Relaxed structures: Pbcn W2C(111) on Pnma NiSi(011)

2 cells of W2C(111) on 3 of NiSi(011), with [01-1] along [11-1]; the film is strained by +3.4% and −1.9% in the plane and −0.7% along its normal. The learned potential PET-MAD placed the film on the substrate, for up to three pairs of terminations. DFT then relaxed up to 6 Å on each side of the interface, with the rest of the substrate held and the rest of the film rigid, and the same atoms of each slab alone.

The interface (32 C, 60 Ni, 60 Si and 64 W atoms), relaxed in r2SCAN+rVV10:
216
Lattice="5.109 6.486 0 -10.218 6.486 0 0 0 38.4" pbc="T T F"
Si 0.875 1.439 6.643
Si -3.428 4.678 6.634
Si 1.681 4.678 6.634
Si -4.234 7.925 6.643
Si 0.875 7.925 6.643
Si -3.428 11.164 6.634
Ni -5.11 3.39 7.365
Ni -0.001 3.39 7.365
Ni -7.664 6.631 7.366
Ni -2.555 6.631 7.366
Ni 2.554 6.631 7.366
Ni -5.11 9.876 7.365
Ni -2.623 2.756 7.612
Ni -5.039 5.998 7.605
Ni 0.07 5.998 7.605
Ni -7.732 9.242 7.612
Ni -2.623 9.242 7.612
Ni -5.039 12.484 7.605
Si -0.932 1.446 8.287
Si -6.731 4.692 8.285
Si -1.622 4.692 8.285
Si 3.487 4.692 8.285
Si -6.041 7.932 8.287
Si -0.932 7.932 8.287
Si -8.6 6.159 9.349
Si -3.492 6.159 9.349
Si 1.617 6.159 9.349
Si -4.172 2.918 9.35
Si 0.937 2.918 9.35
Si -4.172 9.404 9.35
Ni -2.502 1.607 10.083
Ni -5.161 4.851 10.084
Ni -0.052 4.851 10.084
Ni -7.611 8.094 10.083
Ni -2.502 8.094 10.083
Ni -5.161 11.337 10.084
Ni 0.027 1.036 10.41
Ni -2.58 4.28 10.414
Ni 2.529 4.28 10.414
Ni -5.082 7.522 10.41
Ni 0.027 7.522 10.41
Ni -2.58 10.766 10.414
Si -0.921 2.966 11.194
Si -6.741 6.21 11.193
Si -1.632 6.21 11.193
Si 3.477 6.21 11.193
Si -6.03 9.451 11.194
Si -0.921 9.451 11.194
Si -4.195 4.574 12.136
Si 0.914 4.574 12.136
Si -8.578 7.817 12.136
Si -3.469 7.817 12.136
Si 1.64 7.817 12.136
Si -4.195 11.06 12.136
Ni -0.041 0.033 12.912
Ni -2.513 3.276 12.912
Ni -5.15 6.519 12.912
Ni -0.041 6.519 12.912
Ni -7.622 9.762 12.912
Ni -2.513 9.762 12.912
Ni 0.041 2.69 13.263
Ni -7.704 5.933 13.263
Ni -2.595 5.933 13.263
Ni 2.513 5.933 13.263
Ni -5.068 9.176 13.263
Ni 0.041 9.176 13.263
Si -1.64 1.392 14.039
Si -6.023 4.635 14.039
Si -0.914 4.635 14.039
Si -6.749 7.878 14.039
Si -1.64 7.878 14.039
Si -6.023 11.121 14.039
Si -3.477 3.008 14.985
Si 1.644 2.981 14.992
Si -9.306 6.199 15.008
Si -4.237 6.284 15.007
Si 0.929 6.278 14.993
Si -3.481 9.477 15.009
Ni -2.536 4.973 15.722
Ni -0.015 1.647 15.784
Ni -7.619 4.923 15.8
Ni 2.593 4.949 15.758
Ni -0.03 8.192 15.801
Ni -5.169 8.206 15.89
Ni -5.081 4.368 16.081
Ni 0.039 4.354 16.055
Ni -7.704 7.567 16.083
Ni -2.617 7.599 16.117
Ni 2.549 7.6 16.146
Ni -5.076 10.831 16.116
Si -1.617 3.094 16.782
Si -0.933 6.288 16.865
Si -6.822 9.539 16.929
Si -1.658 9.528 16.885
Si 4.21 6.241 16.997
Si -6.06 6.273 16.99
Si 1.559 4.611 17.742
Si -3.505 4.684 17.802
Si -9.154 7.833 17.901
Si 0.917 7.805 17.895
Si -3.403 11.095 17.948
Si -4.186 7.892 17.986
Ni -5.152 3.272 18.499
Ni -5.193 9.836 18.491
Ni 2.567 6.435 18.636
Ni -2.473 6.636 18.615
Ni -2.626 2.712 18.717
Ni -0.138 3.369 18.658
Ni 0.02 5.98 18.936
Ni -7.557 6.47 18.851
Ni -4.993 5.986 18.982
Ni -2.525 9.186 19.021
Ni -7.874 9.352 18.988
Ni -4.99 12.299 19.081
Si -0.85 1.313 19.316
Si -1.789 4.776 19.661
Si -6.19 8.053 19.696
Si -0.853 7.924 19.822
Si -6.572 4.593 19.902
Si 1.491 4.782 20.203
W -4.085 4.047 20.725
W -6.361 10.702 20.68
W -4.254 9.113 20.917
W -1.789 2.698 21.12
W -3.059 6.454 21.301
W 4.678 6.655 21.558
W -8.046 5.53 21.737
W -0.37 5.468 21.735
C -0.956 7.475 21.718
C -8.658 7.475 21.773
C -4.767 7.393 21.924
C 2.813 7.406 21.975
W -1.525 9.474 22.003
W 1.043 2.932 22.161
W -6.725 8.042 22.41
W 0.959 8.089 22.529
C -4.732 3.64 22.634
C -7.214 10.098 22.588
C -3.446 10.089 22.582
C -0.882 3.65 22.687
W -5.419 5.646 22.848
W 2.267 5.601 22.822
W -2.805 4.406 23.197
W -5.308 10.865 23.168
W -1.403 1.871 23.736
W -3.954 8.308 23.65
W -1.505 7.079 23.822
W -9.164 7.074 23.907
W -0.104 4.487 24.421
W -2.662 10.96 24.376
W 2.466 3.241 24.633
W -0.116 9.722 24.64
C -5.828 5.265 24.871
C -1.975 5.284 24.907
C 1.854 5.263 24.857
C -4.53 11.747 24.913
W -6.452 7.268 25.102
W 1.209 7.274 25.114
W -3.9 5.928 25.478
W 3.766 5.921 25.494
C -0.7 7.935 25.636
C -1.964 1.441 25.689
C -4.518 7.93 25.66
C -8.349 7.952 25.667
W -2.615 3.44 25.893
W -5.153 9.916 25.889
W -2.579 8.71 26.132
W -0.016 2.219 26.156
W -8.883 6.15 26.658
W -1.22 6.15 26.658
W -6.379 4.901 26.901
W 1.284 4.901 26.901
W -7.557 8.843 27.419
W 0.106 8.843 27.419
W -4.98 7.606 27.682
W 2.684 7.606 27.682
C -3.081 3.1 27.923
C 0.746 3.099 27.877
C -5.635 9.586 27.923
C -1.808 9.585 27.877
W -3.699 5.095 28.099
W 3.965 5.095 28.099
W -1.146 3.787 28.472
W -3.7 10.273 28.472
C -5.552 5.817 28.665
C -1.765 5.785 28.683
C 2.112 5.817 28.665
C -4.32 12.271 28.683
W 0.185 1.297 28.869
W -2.37 7.783 28.869
W -7.449 6.543 29.106
W 0.214 6.543 29.106
W -6.118 3.989 29.628
W 1.545 3.989 29.628
W -3.559 2.616 29.966
W -6.113 9.102 29.966
W -4.764 6.627 30.478
W 2.9 6.627 30.478
W -2.135 5.512 30.731
W -4.689 11.998 30.731
W -0.908 2.959 31.048
W -3.462 9.445 31.048
C -0.343 0.948 31.058
C -6.617 7.39 31.061
C -2.898 7.434 31.058
C 1.046 7.39 31.061
W -8.577 8.131 31.204
W -0.913 8.131 31.204
W -7.268 5.516 31.576
W 0.396 5.516 31.576
C -2.699 3.683 31.675
C -5.254 10.17 31.675
C 1.018 3.544 31.839
W -4.64 4.226 31.769
W 3.024 4.226 31.769
C -1.537 10.03 31.839

The strained slab of Pbcn W2C(111) alone (32 C and 64 W atoms), relaxed in r2SCAN+rVV10:
96
Lattice="5.109 6.486 0 -10.218 6.486 0 0 0 25.6" pbc="T T F"
W -3.871 4.196 7.283
W -6.426 10.682 7.283
W -1.865 2.613 7.582
W -4.419 9.099 7.582
W -2.94 6.553 8.075
W 4.723 6.553 8.075
C -4.905 7.22 8.102
C 2.758 7.22 8.102
C -8.607 7.37 8.112
C -0.944 7.37 8.112
W -7.983 5.433 8.33
W -0.32 5.433 8.33
W 0.974 2.784 8.666
W -1.581 9.27 8.666
W -6.713 8.012 8.867
W 0.951 8.012 8.867
C -4.777 3.573 9.019
C -7.331 10.059 9.019
C -0.928 3.554 9.087
C -3.482 10.04 9.087
W -5.472 5.569 9.307
W 2.192 5.569 9.307
W -2.816 4.31 9.644
W -5.371 10.796 9.644
W -1.437 1.749 10.147
W -3.991 8.235 10.147
W -9.16 6.987 10.36
W -1.496 6.987 10.36
W -0.144 4.396 10.876
W -2.699 10.882 10.876
W 2.439 3.191 11.088
W -0.115 9.677 11.088
C -5.854 5.197 11.345
C 1.809 5.197 11.345
C -2.006 5.182 11.4
C -4.561 11.668 11.4
W -6.468 7.209 11.542
W 1.195 7.209 11.542
W -3.921 5.856 11.971
W 3.742 5.856 11.971
C -1.988 1.365 12.143
C -8.362 7.892 12.122
C -4.542 7.851 12.143
C -0.698 7.892 12.122
W -2.631 3.354 12.367
W -5.186 9.84 12.367
W -0.039 2.144 12.605
W -2.593 8.63 12.605
W -8.911 6.08 13.131
W -1.247 6.08 13.131
W -6.407 4.832 13.375
W 1.257 4.832 13.375
W -7.585 8.774 13.893
W 0.078 8.774 13.893
W -5.007 7.536 14.156
W 2.656 7.536 14.156
C -3.108 3.031 14.397
C 0.719 3.029 14.35
C -5.663 9.517 14.397
C -1.836 9.515 14.35
W -3.726 5.025 14.572
W 3.937 5.025 14.572
W -1.174 3.717 14.945
W -3.728 10.204 14.945
C -5.579 5.748 15.139
C 2.084 5.748 15.139
C -1.793 5.716 15.157
C -4.347 12.202 15.157
W 0.157 1.228 15.343
W -2.397 7.714 15.343
W -7.477 6.474 15.579
W 0.186 6.474 15.579
W -6.146 3.92 16.102
W 1.518 3.92 16.102
W -3.586 2.546 16.44
W -6.141 9.033 16.44
W -4.791 6.558 16.952
W 2.872 6.558 16.952
W -2.163 5.443 17.204
W -4.717 11.929 17.204
C -0.371 0.878 17.532
W -0.936 2.89 17.522
C -6.645 7.32 17.534
C 1.018 7.32 17.534
C -2.926 7.365 17.532
W -3.49 9.376 17.522
W -8.605 8.061 17.677
W -0.941 8.061 17.677
W -7.295 5.446 18.05
W 0.368 5.446 18.05
C -2.727 3.614 18.149
C -5.282 10.1 18.149
W -4.667 4.157 18.243
W 2.996 4.157 18.243
C 0.99 3.474 18.312
C -1.564 9.96 18.312

The interface (32 C, 60 Ni, 60 Si and 64 W atoms), relaxed in r2SCAN+rVV10:
216
Lattice="5.109 6.486 0 -10.218 6.486 0 0 0 40.32" pbc="T T F"
Si -3.428 4.678 7.444
Si 1.681 4.678 7.444
Si -3.428 11.164 7.444
Si 0.875 1.439 7.452
Si -4.234 7.925 7.452
Si 0.875 7.925 7.452
Ni -5.11 3.39 8.175
Ni -0.001 3.39 8.175
Ni -7.664 6.631 8.175
Ni -2.555 6.631 8.175
Ni 2.554 6.631 8.175
Ni -5.11 9.876 8.175
Ni -2.623 2.756 8.421
Ni -5.039 5.998 8.415
Ni 0.07 5.998 8.415
Ni -7.732 9.242 8.421
Ni -2.623 9.242 8.421
Ni -5.039 12.484 8.415
Si -0.932 1.446 9.097
Si -6.731 4.692 9.094
Si -1.622 4.692 9.094
Si 3.487 4.692 9.094
Si -6.041 7.932 9.097
Si -0.932 7.932 9.097
Si -4.172 2.918 10.159
Si 0.937 2.918 10.159
Si -8.6 6.159 10.159
Si -3.492 6.159 10.159
Si 1.617 6.159 10.159
Si -4.172 9.404 10.159
Ni -2.502 1.607 10.893
Ni -5.161 4.851 10.893
Ni -0.052 4.851 10.893
Ni -7.611 8.094 10.893
Ni -2.502 8.094 10.893
Ni -5.161 11.337 10.893
Ni 0.027 1.036 11.219
Ni -2.58 4.28 11.223
Ni 2.529 4.28 11.223
Ni -5.082 7.522 11.219
Ni 0.027 7.522 11.219
Ni -2.58 10.766 11.223
Si -0.921 2.966 12.004
Si -6.741 6.21 12.002
Si -1.632 6.21 12.002
Si 3.477 6.21 12.002
Si -6.03 9.451 12.004
Si -0.921 9.451 12.004
Si -4.195 4.574 12.946
Si 0.914 4.574 12.946
Si -8.578 7.817 12.946
Si -3.469 7.817 12.946
Si 1.64 7.817 12.946
Si -4.195 11.06 12.946
Ni -0.041 0.033 13.722
Ni -2.513 3.276 13.722
Ni -5.15 6.519 13.722
Ni -0.041 6.519 13.722
Ni -7.622 9.762 13.722
Ni -2.513 9.762 13.722
Ni 0.041 2.69 14.072
Ni -7.704 5.933 14.072
Ni -2.595 5.933 14.072
Ni 2.513 5.933 14.072
Ni -5.068 9.176 14.072
Ni 0.041 9.176 14.072
Si -1.64 1.392 14.848
Si -6.023 4.635 14.848
Si -0.914 4.635 14.848
Si -6.749 7.878 14.848
Si -1.64 7.878 14.848
Si -6.023 11.121 14.848
Si 1.69 2.988 15.817
Si -3.471 3.075 15.781
Si -9.247 6.244 15.805
Si 0.916 6.224 15.771
Si -4.23 6.278 15.833
Si -3.514 9.506 15.828
Ni -0.036 8.206 16.497
Ni -0.006 1.72 16.56
Ni -7.595 4.925 16.623
Ni 2.564 4.927 16.636
Ni -2.545 5.002 16.646
Ni -5.163 8.176 16.7
Ni 2.466 7.649 16.829
Ni 0.045 4.318 16.877
Ni -5.071 4.374 16.931
Ni -7.671 7.593 16.933
Ni -2.614 7.642 16.901
Ni -5.037 10.866 17.049
Si 4.167 6.35 17.46
Si -0.851 6.316 17.569
Si -1.65 3.072 17.661
Si -1.586 9.524 17.694
Si -6.722 9.524 17.834
Si -6.09 6.244 17.911
Si 0.853 7.943 18.577
Si 1.535 4.513 18.707
Si -3.506 4.604 18.726
Si -4.215 7.83 18.807
Si -9.112 7.875 18.764
Si -3.297 11.02 18.828
Ni -2.47 6.479 19.119
Ni 2.466 6.525 19.052
Ni -5.054 12.267 19.335
Ni -0.129 3.264 19.424
Ni -5.136 3.369 19.485
Ni -2.622 2.7 19.678
Ni -0.037 5.985 19.657
Ni -2.506 9.043 19.709
Ni -5.109 9.79 19.667
Ni -7.622 6.46 19.889
Ni -7.656 9.267 19.927
Si -1.014 1.179 20.004
Ni -5.029 5.913 20.021
Si 3.275 4.994 20.41
Si -0.58 8.033 20.556
Si -1.574 4.533 20.67
Si -5.985 7.905 20.653
Si -6.669 4.432 20.869
W -2.501 6.685 21.51
W -9.791 6.473 21.686
W -1.192 2.494 22.085
W -3.819 3.843 22.053
W -3.647 9.238 22.078
C 1.909 8.32 22.403
W -6.342 10.253 22.369
C 0.739 1.863 22.467
C -5.643 8.325 22.496
C -1.882 8.37 22.616
W 2.602 6.356 22.735
W -5.078 6.355 22.753
W 0.053 7.606 23.013
C 0.669 5.611 23.11
W -7.625 7.639 23.052
C -3.185 5.562 23.161
C -7.003 5.678 23.256
C -5.695 12.095 23.253
W 1.324 3.653 23.412
W -1.235 10.207 23.393
W -1.275 4.837 23.551
W -3.775 11.346 23.723
W -0.143 0.941 24.274
W -2.717 7.394 24.256
W -2.629 2.204 24.467
W -5.074 8.677 24.502
W -3.945 4.771 24.95
W 3.718 4.796 25.006
W 1.113 5.999 25.213
W -6.543 5.992 25.287
C -5.892 4.005 25.445
C -2.041 4.029 25.384
C 1.761 4.009 25.426
C -4.604 10.511 25.476
W -7.832 8.494 25.665
W -0.178 8.505 25.68
W -0.173 3.344 26.025
W -2.713 9.827 26.066
C 0.459 1.354 26.245
C -5.918 7.822 26.237
C -2.094 7.817 26.233
C 1.725 7.807 26.231
W -1.467 5.804 26.433
W -9.127 5.835 26.454
W -4.035 7.058 26.743
W 3.606 7.064 26.731
W -2.842 3.137 27.228
W -5.397 9.623 27.228
W -5.347 4.385 27.472
W 2.317 4.385 27.472
W -6.713 6.928 27.977
W 0.95 6.928 27.977
W 0.918 1.693 28.259
W -1.636 8.179 28.259
C -8.667 6.177 28.441
C -1.004 6.177 28.441
C -4.817 6.191 28.465
C 2.846 6.191 28.465
W -0.365 4.188 28.692
W -2.92 10.674 28.692
W -2.932 5.492 29.053
W -5.486 11.979 29.053
C 1.501 3.471 29.249
C -1.054 9.958 29.249
C -2.292 3.506 29.267
C -4.846 9.992 29.267
W -1.685 1.504 29.456
W -4.239 7.99 29.456
W -4.249 2.757 29.686
W -6.803 9.243 29.686
W -5.617 5.29 30.227
W 2.047 5.29 30.227
W -8.137 6.553 30.427
W -0.473 6.553 30.427
W 0.653 2.648 31.089
W -1.902 9.134 31.089
W -1.873 3.851 31.325
W -4.428 10.337 31.325
C -7.601 8.391 31.404
C 0.063 8.391 31.404
C -1.22 1.904 31.654
W -3.132 6.398 31.668
W 4.531 6.398 31.668
C -3.774 8.39 31.654
W -5.685 7.61 31.872
W 1.978 7.61 31.872
W -4.437 3.763 32.216
W -6.991 10.249 32.216
C -1.357 5.563 32.426
C -4.98 5.721 32.434
C 2.683 5.721 32.434
C -3.912 12.049 32.426
W -6.998 5.036 32.469
W 0.665 5.036 32.469
W -8.391 7.429 32.952
W -0.727 7.429 32.952

The strained slab of Pbcn W2C(111) alone (32 C and 64 W atoms), relaxed in r2SCAN+rVV10:
96
Lattice="5.109 6.486 0 -10.218 6.486 0 0 0 25.6" pbc="T T F"
W -10.1 6.632 7.186
W -2.437 6.632 7.186
C 0.763 2.004 7.669
W -1.275 2.569 7.71
C -5.842 8.349 7.693
C 1.822 8.349 7.693
C -1.792 8.49 7.669
W -3.829 9.055 7.71
W -3.839 3.839 7.885
W -6.394 10.325 7.885
W -5.153 6.444 8.252
W 2.51 6.444 8.252
C -7.065 5.658 8.519
C 0.599 5.658 8.518
W -7.675 7.662 8.507
W -0.012 7.662 8.507
C -3.237 5.683 8.706
C 4.426 5.683 8.706
W 1.235 3.701 8.858
W -1.32 10.188 8.858
W -1.307 4.912 9.071
W -3.861 11.398 9.071
W -0.143 1.032 9.697
W -2.698 7.518 9.697
W -2.631 2.232 9.921
W -5.186 8.718 9.921
W -3.993 4.766 10.428
W 3.671 4.766 10.428
W -6.567 6.03 10.673
W 1.096 6.03 10.673
C -5.953 4.03 10.891
C 1.71 4.03 10.891
C -2.078 4.073 10.888
C -4.633 10.559 10.888
W -7.866 8.522 11.107
W -0.203 8.522 11.107
W -0.21 3.368 11.496
W -2.765 9.854 11.496
C 0.423 1.381 11.704
C -5.974 7.834 11.691
C 1.689 7.834 11.691
C -2.131 7.867 11.704
W -9.165 5.858 11.897
W -1.502 5.858 11.897
W -4.087 7.099 12.177
W 3.577 7.099 12.177
W -2.879 3.17 12.678
W -5.433 9.656 12.678
W -5.383 4.418 12.921
W 2.281 4.418 12.921
W -6.75 6.96 13.427
W 0.914 6.96 13.427
W 0.882 1.726 13.708
W -1.673 8.212 13.708
C -8.703 6.21 13.89
C -4.854 6.224 13.915
C -1.04 6.21 13.89
C 2.81 6.224 13.915
W -0.402 4.221 14.142
W -2.956 10.707 14.142
W -2.968 5.525 14.503
W -5.523 12.011 14.503
C -2.328 3.539 14.717
C 1.465 3.504 14.699
C -4.882 10.025 14.717
C -1.09 9.99 14.699
W -1.721 1.536 14.906
W -4.276 8.022 14.906
W -4.285 2.79 15.135
W -6.839 9.276 15.135
W -5.653 5.322 15.677
W 2.011 5.322 15.677
W -8.173 6.585 15.877
W -0.51 6.585 15.877
W 0.617 2.681 16.539
W -1.938 9.167 16.539
W -1.909 3.883 16.775
W -4.464 10.369 16.775
C -7.637 8.424 16.854
C 0.026 8.424 16.854
C -1.256 1.937 17.103
W -3.169 6.431 17.118
W 4.495 6.431 17.118
C -3.811 8.423 17.103
W -5.721 7.643 17.322
W 1.942 7.643 17.322
W -4.473 3.796 17.665
W -7.028 10.282 17.665
W -7.034 5.068 17.919
W 0.629 5.068 17.919
C -1.393 5.596 17.876
C -5.017 5.753 17.884
C 2.647 5.754 17.884
C -3.948 12.082 17.876
W -8.427 7.462 18.401
W -0.764 7.462 18.401

The interface (32 C, 60 Ni, 60 Si and 64 W atoms), relaxed in r2SCAN+rVV10:
216
Lattice="5.109 6.486 0 -10.218 6.486 0 0 0 40.32" pbc="T T F"
Si 0.875 1.439 7.401
Si -3.428 4.678 7.393
Si 1.681 4.678 7.393
Si -4.234 7.925 7.401
Si 0.875 7.925 7.401
Si -3.428 11.164 7.393
Ni -5.11 3.39 8.123
Ni -0.001 3.39 8.123
Ni -7.664 6.631 8.124
Ni -2.555 6.631 8.124
Ni 2.554 6.631 8.124
Ni -5.11 9.876 8.123
Ni -2.623 2.756 8.37
Ni -5.039 5.998 8.364
Ni 0.07 5.998 8.364
Ni -7.732 9.242 8.37
Ni -2.623 9.242 8.37
Ni -5.039 12.484 8.364
Si -0.932 1.446 9.046
Si -6.731 4.692 9.043
Si -1.622 4.692 9.043
Si 3.487 4.692 9.043
Si -6.041 7.932 9.046
Si -0.932 7.932 9.046
Si -4.172 2.918 10.108
Si 0.937 2.918 10.108
Si -8.6 6.159 10.107
Si -3.492 6.159 10.107
Si 1.617 6.159 10.107
Si -4.172 9.404 10.108
Ni -2.502 1.607 10.842
Ni -5.161 4.851 10.842
Ni -0.052 4.851 10.842
Ni -7.611 8.094 10.842
Ni -2.502 8.094 10.842
Ni -5.161 11.337 10.842
Ni 0.027 1.036 11.168
Ni -2.58 4.28 11.172
Ni 2.529 4.28 11.172
Ni -5.082 7.522 11.168
Ni 0.027 7.522 11.168
Ni -2.58 10.766 11.172
Si -0.921 2.966 11.953
Si -6.741 6.21 11.951
Si -1.632 6.21 11.951
Si 3.477 6.21 11.951
Si -6.03 9.451 11.953
Si -0.921 9.451 11.953
Si -4.195 4.574 12.895
Si 0.914 4.574 12.895
Si -8.578 7.817 12.895
Si -3.469 7.817 12.895
Si 1.64 7.817 12.895
Si -4.195 11.06 12.895
Ni -0.041 0.033 13.671
Ni -2.513 3.276 13.671
Ni -5.15 6.519 13.671
Ni -0.041 6.519 13.671
Ni -7.622 9.762 13.671
Ni -2.513 9.762 13.671
Ni 0.041 2.69 14.021
Ni -7.704 5.933 14.021
Ni -2.595 5.933 14.021
Ni 2.513 5.933 14.021
Ni -5.068 9.176 14.021
Ni 0.041 9.176 14.021
Si -1.64 1.392 14.797
Si -6.023 4.635 14.797
Si -0.914 4.635 14.797
Si -6.749 7.878 14.797
Si -1.64 7.878 14.797
Si -6.023 11.121 14.797
Si 1.666 3.035 15.742
Si -9.292 6.253 15.741
Si -3.495 3.013 15.757
Si -4.178 6.247 15.762
Si 0.899 6.265 15.755
Si -3.466 9.494 15.76
Ni -0.052 1.751 16.439
Ni 2.591 4.974 16.526
Ni -5.128 8.18 16.539
Ni -7.627 4.948 16.568
Ni -2.527 4.926 16.56
Ni -0.052 8.195 16.568
Ni 0.037 4.369 16.846
Ni -7.651 7.6 16.83
Ni -5.076 4.37 16.908
Ni -2.606 7.616 16.916
Ni 2.479 7.633 16.878
Ni -5.055 10.857 16.854
Si 4.179 6.34 17.578
Si -6.705 9.549 17.648
Si -1.645 3.045 17.673
Si -6.031 6.314 17.672
Si -0.937 6.305 17.662
Si -1.65 9.559 17.672
Si 0.979 1.392 18.372
Si 1.663 4.704 18.605
Si -3.497 4.547 18.691
Si -4.214 7.864 18.703
Si 0.879 7.876 18.723
Si -3.539 11.165 18.703
Ni 0.072 3.264 19.201
Ni 2.662 6.611 19.32
Ni -7.638 6.672 19.439
Ni -2.519 6.539 19.486
Ni -5.207 9.839 19.498
Ni -0.14 9.811 19.47
Ni 0.028 5.918 19.646
Ni -5.044 12.635 19.577
Ni -2.542 2.526 19.738
Ni -5.059 5.924 19.669
Ni -2.665 9.223 19.663
Ni -7.677 9.293 19.682
Si -1.596 4.397 20.196
Si -6.797 4.718 20.434
Si 3.474 4.827 20.401
Si -5.971 7.9 20.55
Si -0.983 7.971 20.498
Si 0.759 1.68 20.729
W -8.929 5.88 21.803
W 3.702 7.206 21.82
W -3.881 7.178 21.91
W -1.202 6.013 21.97
C -3.254 5.237 22.126
C -7.073 5.158 22.241
C 0.667 5.298 22.193
C -5.825 11.692 22.164
W -2.62 3.263 22.444
W -5.186 9.706 22.467
W -5.142 4.583 22.694
C -3.244 8.999 22.727
C -0.724 2.477 22.785
W 2.449 4.528 22.771
C 0.535 9.072 22.838
C -7.172 9.026 22.9
W -6.462 7.059 23.114
W 1.261 7.131 23.096
W 1.151 1.689 23.293
W -1.384 8.274 23.317
W -0.235 4.212 23.863
W -2.823 10.711 23.897
W -2.73 5.573 24.177
W -5.309 12.043 24.159
W -1.51 1.662 24.638
W -4.063 8.15 24.614
W -4.136 2.903 24.933
W -6.681 9.354 24.945
C 0.36 0.903 25.109
C -6.028 7.382 25.114
C -2.181 7.414 25.1
C 1.623 7.402 25.115
W -5.418 5.385 25.327
W 2.254 5.406 25.358
W -7.98 6.694 25.707
W -0.316 6.704 25.699
C -7.343 4.701 25.88
C -3.512 4.708 25.919
C 0.319 4.703 25.86
C -6.067 11.185 25.917
W 0.948 2.7 26.108
W -1.594 9.199 26.111
W -1.614 3.964 26.402
W -4.175 10.454 26.415
W -2.972 6.514 26.894
W 4.69 6.506 26.899
W -5.48 7.756 27.139
W 2.184 7.756 27.139
W -4.299 3.844 27.649
W -6.853 10.33 27.649
W -6.873 5.063 27.906
W 0.79 5.063 27.906
C -2.408 3.087 28.146
C 1.418 3.069 28.123
C -4.962 9.573 28.146
C -1.136 9.555 28.123
W -8.177 7.56 28.357
W -0.514 7.56 28.357
W -0.517 2.385 28.718
W -3.071 8.871 28.718
C 0.116 0.389 28.926
C -6.275 6.876 28.863
C -2.438 6.875 28.926
C 1.389 6.876 28.863
W -1.827 4.872 29.169
W -4.382 11.358 29.169
W -4.392 6.113 29.361
W 3.272 6.113 29.361
W -3.215 2.193 29.897
W -5.769 8.679 29.897
W 1.948 3.431 30.113
W -0.606 9.917 30.113
W -7.106 6.016 30.628
W 0.558 6.016 30.628
W 0.467 0.787 30.985
W -2.088 7.273 30.985
C -5.197 5.245 31.113
C 2.466 5.245 31.113
C -1.402 5.26 31.246
C -3.956 11.746 31.246
W -0.776 3.21 31.406
W -3.331 9.696 31.406
W -3.326 4.467 31.578
W -5.88 10.953 31.578
W -4.595 7.115 31.901
W 3.069 7.115 31.901
C 1.077 2.495 32.062
C -2.673 2.566 32.121
C -1.477 8.981 32.062
C -5.227 9.052 32.121
W -7.216 8.252 32.209
W 0.447 8.252 32.209
W -6.128 4.373 32.683
W 1.536 4.373 32.683
W -8.143 5.861 32.991
W -0.479 5.861 32.991

The strained slab of Pbcn W2C(111) alone (32 C and 64 W atoms), relaxed in r2SCAN+rVV10:
96
Lattice="5.109 6.486 0 -10.218 6.486 0 0 0 25.6" pbc="T T F"
C -3.323 5.154 7.27
C -5.878 11.64 7.27
C -7.03 5.27 7.379
C 0.633 5.27 7.379
W -8.963 5.864 7.35
W -1.299 5.865 7.35
W -3.961 7.151 7.523
W 3.703 7.151 7.523
W -2.732 3.24 7.889
W -5.286 9.726 7.889
C -0.734 2.535 8.007
C -3.289 9.021 8.007
W -5.236 4.593 8.068
W 2.428 4.593 8.068
C -7.265 9.033 8.093
C 0.399 9.033 8.093
W -6.516 7.085 8.416
W 1.147 7.085 8.416
W 1.078 1.713 8.628
W -1.476 8.198 8.628
W -0.295 4.252 9.161
W -2.85 10.738 9.161
W -2.806 5.549 9.493
W -5.361 12.035 9.493
W -1.552 1.635 9.97
W -4.106 8.121 9.97
W -4.159 2.886 10.236
W -6.714 9.372 10.236
C 0.336 0.913 10.433
C -6.098 7.381 10.442
C -2.219 7.399 10.433
C 1.566 7.381 10.442
W -5.466 5.384 10.644
W 2.197 5.384 10.644
W -8.026 6.684 11.051
W -0.362 6.684 11.051
C -3.572 4.694 11.243
C 0.263 4.696 11.186
C -6.126 11.18 11.243
C -2.292 11.182 11.186
W 0.902 2.705 11.435
W -1.653 9.191 11.435
W -1.669 3.973 11.729
W -4.224 10.459 11.729
W -3.017 6.512 12.221
W 4.646 6.512 12.221
W -5.529 7.746 12.462
W 2.134 7.746 12.462
W -4.348 3.833 12.973
W -6.903 10.319 12.973
W -6.923 5.052 13.23
W 0.741 5.053 13.23
C 1.369 3.059 13.447
C -1.186 9.545 13.447
C -2.457 3.077 13.469
C -5.012 9.563 13.469
W -8.227 7.55 13.681
W -0.563 7.55 13.681
W -0.566 2.375 14.041
W -3.121 8.861 14.041
C -6.324 6.866 14.187
C 1.339 6.866 14.187
C 0.066 0.379 14.25
C -2.488 6.865 14.25
W -1.877 4.862 14.493
W -4.431 11.348 14.493
W -4.441 6.103 14.684
W 3.222 6.103 14.684
W -3.264 2.183 15.22
W -5.819 8.669 15.22
W 1.899 3.421 15.436
W -0.656 9.907 15.436
W -7.155 6.006 15.952
W 0.508 6.006 15.952
W 0.417 0.777 16.309
W -2.137 7.263 16.309
C -5.247 5.235 16.437
C 2.416 5.235 16.437
C -1.452 5.25 16.57
C -4.006 11.736 16.57
W -0.826 3.2 16.73
W -3.38 9.686 16.73
W -3.375 4.457 16.901
W -5.93 10.943 16.901
W -4.644 7.105 17.225
W 3.019 7.105 17.225
C 1.028 2.485 17.385
C -2.722 2.556 17.445
C -5.277 9.042 17.445
C -1.527 8.971 17.385
W -7.266 8.242 17.533
W 0.398 8.242 17.533
W -6.178 4.363 18.006
W 1.486 4.363 18.006
W -8.192 5.851 18.314
W -0.529 5.851 18.314
